Relaxed structures from a DFT study of a Si vacancy near the interface of SiO2 on the polar faces of 4H-SiC

They can include metastable forms and reference structures, such as a clean host or a free molecule. Learned potentials proposed many of the starting structures, and made any amorphous part.

A periodic cell (C91H8O63Si119, charge -3, net moment 1 μB), relaxed in HSE06:
281
Lattice="11.0972 0 0 -0.4268 11.089 0 -0.8096 0.6209 25.9901" pbc="T T T"
C 4.057 4.62 0.506
C 4.938 1.614 0.633
C 3.166 7.619 0.649
C 7.955 1.044 0.736
C 0.961 5.292 0.729
C 6.147 6.855 0.716
C 8.262 9.029 0.704
C 10.842 0.106 0.778
C 1.877 2.372 0.763
C 10.002 3.046 0.798
C 7.023 3.883 0.79
C 9.175 6.062 0.811
C 0.173 8.283 0.812
C 5.299 9.806 0.783
C 2.31 10.553 0.765
Si 3.624 2.88 1.23
Si 2.745 5.841 1.179
Si 5.727 5.121 1.308
Si 4.87 8.079 1.349
Si 7.024 10.322 1.281
Si 1.45 0.653 1.392
Si 6.587 2.167 1.362
Si 0.597 3.571 1.396
Si 8.726 4.314 1.404
Si -0.236 6.577 1.446
Si 7.845 7.318 1.358
Si 1.885 8.812 1.357
Si 9.97 9.493 1.388
Si 4.028 11.034 1.366
Si 9.623 1.359 1.507
C 2.734 5.832 3.124
C 6.576 2.143 3.239
C 3.606 2.885 3.155
C 5.71 5.104 3.199
C 7.86 7.312 3.234
C 4.862 8.066 3.222
C 1.887 8.798 3.236
C 7.018 10.306 3.192
C 4.019 11.027 3.239
C 1.452 0.659 3.263
C 9.585 1.379 3.335
C 0.602 3.599 3.265
C 8.719 4.35 3.267
C -0.238 6.563 3.292
C 9.981 9.513 3.261
Si 2.325 4.114 3.827
Si 4.429 6.333 3.833
Si 6.575 8.565 3.846
Si 6.152 0.42 3.872
Si 3.168 1.169 3.865
Si 0.193 1.887 3.932
Si 8.28 2.624 3.9
Si 5.29 3.377 3.851
Si 10.429 4.835 3.903
Si 7.42 5.588 3.865
Si 1.48 7.063 3.86
Si 9.564 7.796 3.9
Si 3.588 9.3 3.876
Si 0.599 10.018 3.892
Si 8.707 10.742 3.91
C 5.286 3.371 5.737
C 2.319 4.114 5.727
C 7.417 5.588 5.743
C 4.426 6.335 5.723
C 1.469 7.065 5.743
C 6.565 8.558 5.731
C 6.144 0.407 5.75
C 3.158 1.163 5.757
C 0.177 1.889 5.794
C 8.273 2.622 5.767
C 10.42 4.841 5.769
C 9.56 7.799 5.77
C 3.58 9.297 5.756
C 0.593 10.022 5.772
C 8.699 10.745 5.777
Si 1.455 0.66 6.42
Si 9.555 1.385 6.399
Si 6.558 2.128 6.386
Si 3.586 2.883 6.398
Si 0.616 3.62 6.395
Si 8.702 4.351 6.382
Si 5.701 5.102 6.367
Si 2.735 5.833 6.392
Si -0.24 6.571 6.384
Si 7.838 7.321 6.376
Si 4.857 8.06 6.382
Si 1.878 8.791 6.401
Si 9.983 9.523 6.417
Si 6.989 10.268 6.411
Si 4.011 11.017 6.404
C 6.547 2.119 8.247
C 8.701 4.347 8.241
C 5.69 5.103 8.23
C -0.243 6.576 8.244
C 7.829 7.327 8.233
C 1.445 0.662 8.295
C 9.549 1.381 8.252
C 3.579 2.877 8.28
C 0.614 3.622 8.259
C 2.721 5.829 8.269
C 4.848 8.058 8.253
C 1.866 8.792 8.27
C 9.976 9.527 8.284
C 6.982 10.274 8.28
C 4.001 11.013 8.28
Si 6.958 3.85 8.838
Si 9.13 6.107 8.834
Si 7.843 0.913 8.931
Si 1.876 2.393 8.942
Si 10.009 3.092 8.865
Si 3.997 4.602 8.928
Si 1.016 5.342 8.935
Si 6.124 6.826 8.896
Si 3.145 7.557 8.923
Si 0.159 8.294 8.926
Si 8.258 9.042 8.93
Si 5.278 9.776 8.945
Si 2.3 10.513 8.932
Si -0.701 11.254 8.934
Si 4.851 1.643 8.951
C 10.02 3.075 10.711
C 6.945 3.843 10.67
C 9.123 6.108 10.662
C 7.843 0.918 10.798
C 1.868 2.399 10.833
C 3.993 4.602 10.816
C 1.002 5.338 10.834
C 6.113 6.821 10.758
C 3.135 7.557 10.781
C 0.143 8.288 10.802
C 8.249 9.037 10.802
C 5.272 9.776 10.813
C 2.289 10.514 10.802
C -0.711 11.257 10.813
C 4.843 1.644 10.855
Si 8.695 4.343 11.093
Si 1.432 0.658 11.425
Si 5.732 5.094 11.386
Si -0.317 6.56 11.44
Si 7.813 7.295 11.389
Si 1.858 8.781 11.435
Si 9.953 9.524 11.441
Si 9.534 1.404 11.489
Si 6.578 2.153 11.451
Si 3.567 2.892 11.507
Si 0.563 3.613 11.481
Si 2.724 5.849 11.472
Si 4.855 8.053 11.508
Si 6.973 10.267 11.524
Si 3.999 10.98 11.49
C 8.716 4.291 12.809
C 5.769 5.071 13.244
C 7.966 7.092 13.2
C 1.437 0.662 13.272
C -0.352 6.541 13.349
C 4.76 8.004 13.292
C 1.819 8.794 13.296
C 9.95 9.545 13.308
C 7.004 10.393 13.299
C 6.575 2.195 13.35
C 0.528 3.614 13.427
C 2.731 5.831 13.362
C 3.992 10.971 13.384
C 9.561 1.434 13.46
C 3.543 2.906 13.451
Si 7.585 5.382 13.777
Si 6.172 0.404 13.935
Si 3.143 1.118 13.946
Si 8.318 2.842 13.864
Si 5.315 3.413 13.931
Si 10.144 4.781 13.853
Si 4.545 6.352 13.887
Si 1.384 7.067 13.903
Si 9.462 7.832 13.912
Si 0.563 10.023 13.891
Si 0.187 1.858 14.003
Si 2.216 4.189 14.04
Si 3.573 9.164 13.983
Si 8.612 10.737 13.966
C 8.664 4.37 15.118
H 1.244 7.134 15.357
O 6.037 0.6 15.549
O 4.777 6.147 15.524
O 9.203 7.941 15.513
O 0.636 10.198 15.536
O 2.943 1.008 15.578
O 5.499 3.627 15.558
O 3.313 8.938 15.613
O 8.639 10.511 15.612
O 0.424 1.641 15.666
O 2.007 4.462 15.673
Si 1.53 0.517 16.21
H 8.634 4.417 16.202
Si 8.407 9.083 16.381
Si 5.201 4.918 16.481
O 6.886 8.732 16.715
H 10.413 1.698 17.03
Si 6.255 0.943 17.089
Si 2.45 5.144 17.081
O 2.508 6.75 17.087
Si 3.191 8.242 17.077
O 7.487 1.99 17.28
O 3.921 4.571 17.413
O 6.316 5.242 17.608
O 4.93 1.697 17.688
O 4.653 8.194 17.705
O 9.203 9.031 17.816
O 1.27 11.47 17.811
O 10.046 1.542 17.913
O 6.143 10.712 17.909
O 2.154 9.065 18.033
Si 5.964 9.075 18.198
Si 8.669 2.221 18.344
O 1.564 4.597 18.334
O 8.875 3.829 18.515
O 9.144 6.507 18.721
Si 1.624 10.304 18.91
Si 8.639 8.045 18.966
O 7.05 8.187 19.115
Si 4.631 2.287 19.157
Si 5.942 5.108 19.211
O 3.053 2.616 19.358
O 5.48 3.594 19.529
Si 8.798 5.125 19.471
Si 1.944 3.73 19.652
H 4.946 6.076 19.656
O 5.12 9.539 19.699
O 8.249 1.538 19.76
O 0.268 10.063 19.767
O 2.733 10.645 20.048
O 7.308 5.282 20.071
O 5.122 1.166 20.2
O 0.584 3.035 20.199
O 9.311 8.511 20.364
Si 4.334 10.682 20.428
O 9.82 4.869 20.703
O 2.464 4.699 20.884
Si -0.855 9.714 20.855
Si 8.746 1.175 21.238
Si -0.466 3.608 21.294
O 9.315 10.982 21.273
O 9.625 2.447 21.754
O 1.076 6.72 21.801
O 4.713 10.592 22.04
O 7.441 0.961 22.203
Si 1.679 5.261 22.178
O -0.136 9.095 22.191
O 0.455 4.223 22.508
Si 0.219 7.659 22.797
Si 5.674 11.497 22.961
O 9.983 6.818 23.238
O 2.563 5.483 23.522
O 5.189 1.497 23.743
O 8.826 4.465 24.124
O 1.157 7.875 24.111
O 4.173 3.682 24.243
O 5.089 5.99 24.332
O 3.936 8.183 24.298
O 6.671 8.248 24.312
O 6.185 10.666 24.257
O 2.632 1.579 24.377
O 9.738 2.03 24.352
O 2.369 10.105 24.351
O 8.722 10.366 24.366
O -0.003 11.271 24.354
Si 9.591 5.881 24.483
Si 3.702 5.152 24.616
Si 4.11 2.167 24.718
Si 5.316 7.513 24.842
Si 2.443 8.556 24.796
Si 7.307 9.684 24.837
Si 1.498 11.322 24.914
Si 9.626 11.629 24.909
Si 8.777 3.126 25.066
O 7.413 2.163 25.349
O -0.109 5.649 25.312
O 8.549 6.757 25.371
H 0.98 2.999 25.66
H 6.243 4.492 25.688
H -0.658 8.859 25.709
H 4.466 10.438 25.68

A periodic cell (C91H8O63Si119, charge -4), relaxed in HSE06:
281
Lattice="11.0972 0 0 -0.4268 11.089 0 -0.8096 0.6209 25.9901" pbc="T T T"
C 4.057 4.618 0.505
C 4.939 1.612 0.631
C 3.165 7.617 0.649
C 7.955 1.044 0.735
C 0.961 5.29 0.728
C 6.147 6.853 0.714
C 8.261 9.028 0.703
C 10.842 0.105 0.776
C 1.877 2.37 0.762
C 10.002 3.045 0.796
C 7.023 3.882 0.789
C 9.175 6.06 0.809
C 0.173 8.281 0.81
C 5.299 9.805 0.781
C 2.31 10.552 0.764
Si 3.624 2.879 1.232
Si 2.744 5.839 1.182
Si 5.727 5.119 1.31
Si 7.024 10.32 1.283
Si 1.45 0.652 1.394
Si 6.587 2.165 1.364
Si 0.597 3.569 1.398
Si 8.726 4.313 1.405
Si -0.236 6.575 1.447
Si 7.844 7.317 1.36
Si 4.87 8.078 1.352
Si 1.885 8.81 1.359
Si 9.97 9.492 1.389
Si 4.029 11.032 1.368
Si 9.623 1.358 1.508
C 2.734 5.831 3.122
C 6.576 2.141 3.237
C 3.606 2.884 3.153
C 5.71 5.102 3.197
C 7.86 7.311 3.232
C 4.862 8.064 3.221
C 1.887 8.797 3.234
C 7.018 10.305 3.19
C 4.019 11.026 3.238
C 1.452 0.658 3.262
C 9.585 1.378 3.333
C 0.602 3.598 3.263
C 8.719 4.348 3.265
C -0.239 6.562 3.29
C 9.981 9.511 3.259
Si 2.325 4.112 3.83
Si 4.429 6.332 3.837
Si 6.152 0.418 3.875
Si 3.168 1.167 3.869
Si 0.193 1.885 3.934
Si 8.28 2.623 3.902
Si 5.29 3.376 3.854
Si 10.428 4.834 3.905
Si 7.42 5.587 3.868
Si 1.479 7.062 3.863
Si 9.563 7.795 3.903
Si 6.575 8.563 3.851
Si 3.588 9.298 3.88
Si 0.598 10.017 3.895
Si 8.707 10.741 3.913
C 6.144 0.405 5.749
C 5.285 3.37 5.735
C 2.319 4.113 5.723
C 7.417 5.586 5.74
C 4.426 6.334 5.721
C 1.469 7.063 5.74
C 6.565 8.556 5.731
C 3.158 1.162 5.755
C 0.177 1.888 5.792
C 8.272 2.619 5.764
C 10.42 4.839 5.766
C 9.56 7.797 5.768
C 3.579 9.295 5.755
C 0.592 10.021 5.771
C 8.698 10.743 5.776
Si 1.453 0.658 6.424
Si 9.554 1.383 6.402
Si 6.558 2.127 6.39
Si 3.586 2.882 6.402
Si 0.616 3.62 6.399
Si 8.702 4.349 6.386
Si 5.702 5.102 6.374
Si 2.735 5.832 6.396
Si -0.241 6.57 6.39
Si 7.838 7.319 6.384
Si 4.857 8.058 6.39
Si 1.877 8.79 6.406
Si 9.981 9.521 6.424
Si 6.989 10.266 6.418
Si 4.01 11.015 6.409
C 9.549 1.378 8.249
C 6.546 2.118 8.244
C 8.701 4.343 8.235
C 5.691 5.104 8.229
C -0.242 6.575 8.241
C 7.829 7.324 8.232
C 1.443 0.661 8.293
C 3.578 2.876 8.278
C 0.614 3.621 8.256
C 2.721 5.828 8.266
C 4.849 8.056 8.255
C 1.865 8.792 8.269
C 9.973 9.524 8.285
C 6.982 10.271 8.281
C 3.999 11.013 8.279
Si 6.958 3.85 8.842
Si 9.131 6.103 8.844
Si 7.842 0.912 8.936
Si 1.875 2.392 8.946
Si 10.008 3.09 8.868
Si 3.998 4.603 8.931
Si 1.015 5.342 8.942
Si 6.129 6.827 8.914
Si 3.144 7.556 8.928
Si 0.157 8.291 8.933
Si 8.255 9.034 8.948
Si 2.297 10.511 8.936
Si -0.704 11.252 8.94
Si 4.851 1.643 8.955
Si 5.277 9.775 8.951
C 10.024 3.069 10.706
C 6.944 3.844 10.667
C 9.123 6.104 10.656
C 7.841 0.919 10.796
C 1.868 2.397 10.832
C 3.994 4.602 10.812
C 1.004 5.336 10.832
C 6.117 6.825 10.766
C 3.131 7.557 10.779
C 0.139 8.286 10.803
C 8.244 9.032 10.81
C 5.266 9.78 10.811
C 2.284 10.514 10.802
C -0.715 11.254 10.814
C 4.842 1.646 10.852
Si 8.7 4.344 11.095
Si 1.426 0.656 11.428
Si 5.735 5.102 11.39
Si 1.851 8.779 11.44
Si 9.941 9.518 11.45
Si 9.531 1.404 11.497
Si 6.58 2.158 11.454
Si 3.567 2.895 11.507
Si 0.562 3.613 11.482
Si 2.725 5.85 11.476
Si -0.324 6.555 11.451
Si 7.819 7.289 11.476
Si 4.856 8.056 11.518
Si 6.968 10.263 11.53
Si 3.995 10.982 11.491
C 8.717 4.273 12.803
C 5.776 5.081 13.24
C 7.917 7.138 13.24
C 1.427 0.66 13.274
C 4.723 8.023 13.29
C 1.802 8.8 13.3
C 9.933 9.535 13.306
C 6.985 10.42 13.294
C 6.569 2.207 13.35
C 3.543 2.909 13.448
C 0.53 3.612 13.425
C 2.744 5.831 13.361
C -0.326 6.538 13.352
C 3.979 10.981 13.38
C 9.555 1.427 13.466
Si 7.617 5.441 13.737
Si 10.143 4.788 13.842
Si 6.161 0.42 13.923
Si 3.135 1.124 13.94
Si 8.316 2.854 13.866
Si 5.319 3.432 13.922
Si 4.559 6.368 13.878
Si 1.388 7.062 13.899
Si 9.421 7.792 13.891
Si 0.537 10.015 13.89
Si 0.178 1.859 14
Si 2.219 4.192 14.03
Si 3.553 9.172 13.975
Si 8.599 10.724 13.959
C 8.674 4.383 15.108
H 1.265 7.134 15.355
O 6.023 0.609 15.544
O 4.775 6.159 15.524
O 9.266 7.932 15.522
O 0.626 10.199 15.538
O 2.937 1.014 15.575
O 5.491 3.63 15.557
O 3.305 8.955 15.617
O 8.627 10.495 15.608
O 0.417 1.644 15.669
O 2.021 4.46 15.672
Si 1.525 0.518 16.2
H 8.657 4.438 16.192
Si 8.431 9.054 16.362
Si 5.208 4.928 16.468
O 6.91 8.705 16.725
H 10.412 1.692 17.018
Si 6.252 0.939 17.078
Si 2.462 5.149 17.072
O 2.514 6.754 17.098
Si 3.196 8.247 17.069
O 7.48 1.991 17.285
O 3.933 4.583 17.419
O 6.323 5.245 17.605
O 4.929 1.686 17.694
O 4.659 8.198 17.703
O 9.212 9.031 17.817
O 1.27 11.472 17.806
O 10.047 1.548 17.905
O 6.149 10.706 17.894
O 2.162 9.063 18.043
Si 5.981 9.069 18.18
Si 8.668 2.219 18.335
O 1.574 4.601 18.33
O 8.873 3.824 18.526
O 9.146 6.505 18.726
Si 1.63 10.309 18.902
Si 8.644 8.047 18.96
O 7.056 8.192 19.128
Si 4.635 2.287 19.156
Si 5.94 5.11 19.201
O 3.057 2.616 19.365
O 5.482 3.596 19.529
Si 8.792 5.125 19.471
Si 1.949 3.734 19.643
H 4.945 6.076 19.654
O 5.129 9.546 19.695
O 8.255 1.53 19.756
O 0.278 10.07 19.772
O 2.737 10.655 20.045
O 7.302 5.284 20.071
O 5.127 1.174 20.209
O 0.586 3.042 20.193
O 9.322 8.506 20.362
Si 4.339 10.686 20.42
O 9.813 4.87 20.709
Si -0.85 9.712 20.849
O 2.466 4.699 20.884
Si 8.75 1.172 21.232
Si -0.467 3.608 21.287
O 9.317 10.977 21.275
O 9.631 2.443 21.75
O 1.076 6.718 21.802
O 4.714 10.593 22.038
O 7.445 0.962 22.203
Si 1.679 5.258 22.176
O -0.134 9.095 22.191
O 0.454 4.221 22.506
Si 0.22 7.659 22.795
Si 5.676 11.497 22.956
O 9.983 6.818 23.237
O 2.562 5.48 23.521
O 5.192 1.498 23.741
O 8.827 4.464 24.122
O 1.157 7.872 24.11
O 4.173 3.681 24.242
O 5.088 5.99 24.33
O 3.934 8.182 24.297
O 6.669 8.248 24.31
O 2.367 10.103 24.35
O 6.186 10.666 24.254
O 2.634 1.575 24.375
O 9.738 2.029 24.351
O 8.722 10.365 24.365
O -0.003 11.272 24.353
Si 9.591 5.88 24.482
Si 3.701 5.15 24.617
Si 4.112 2.165 24.718
Si 5.315 7.512 24.843
Si 2.442 8.554 24.798
Si 7.306 9.684 24.837
Si 1.498 11.321 24.915
Si 9.626 11.628 24.909
Si 8.778 3.125 25.066
O 7.414 2.162 25.347
O -0.109 5.649 25.31
O 8.546 6.754 25.367
H 0.98 2.997 25.659
H 6.242 4.49 25.686
H -0.658 8.858 25.707
H 4.466 10.437 25.678
